Relaxed surfaces of MgOFLi (P-6m2)

Miller indices refer to the conventional cell with roughly a = 3.4 Å, c = 4.1 Å. A slab's termination, or an adsorbate's site, needn't be the most stable one. Unless it was free, the lattice is the bulk crystal's, which may come from another functional.

A (0001) slab (4 F, 4 Li, 4 Mg and 4 O atoms), relaxed in r2SCAN with the first 8 atoms held:
16
Lattice="3.3958 0 0 -1.6979 2.9408 0 0 0 28.8431" pbc="T T F"
O 1.698 0.98 11.309
Mg 0 1.961 11.309
Li 1.698 0.98 13.384
F 0 1.961 13.384
O 1.698 0.98 15.459
Mg 0 1.961 15.459
Li 1.698 0.98 17.534
F 0 1.961 17.534
O 1.698 0.98 7.148
Mg 0 1.961 7.163
Li 1.698 0.98 9.233
F 0 1.961 9.234
O 1.698 0.98 19.598
Mg 0 1.961 19.615
Li 1.698 0.98 21.573
F 0 1.961 21.7

A (0001) slab (8 F, 8 Li, 8 Mg and 8 O atoms), relaxed in r2SCAN:
32
Lattice="3.3958 0 0 0 5.8817 0 0 0 30.9178" pbc="T T F"
F 1.698 4.72 7.064
Li 0 4.222 7.204
O 0 3.885 9.139
Mg 1.698 4.915 9.115
O 1.698 0.988 9.299
Mg 0 1.933 9.317
Li 1.698 0.949 11.32
F 0 1.981 11.334
Li 0 3.934 11.299
F 1.698 4.866 11.279
O 1.698 0.968 13.379
Mg 0 1.956 13.388
O 0 3.918 13.389
Mg 1.698 4.89 13.379
Li 1.698 0.972 15.46
F 0 1.952 15.456
Li 0 3.913 15.458
F 1.698 4.893 15.462
O 1.698 0.977 17.529
Mg 0 1.949 17.539
O 0 3.908 17.539
Mg 1.698 4.897 17.53
Li 1.698 0.993 19.618
F 0 1.925 19.639
Li 0 3.889 19.598
F 1.698 4.922 19.584
O 0 3.929 21.619
Mg 1.698 4.874 21.601
O 1.698 0.944 21.779
Mg 0 1.974 21.803
Li 1.698 1.282 23.714
F 0 1.78 23.853
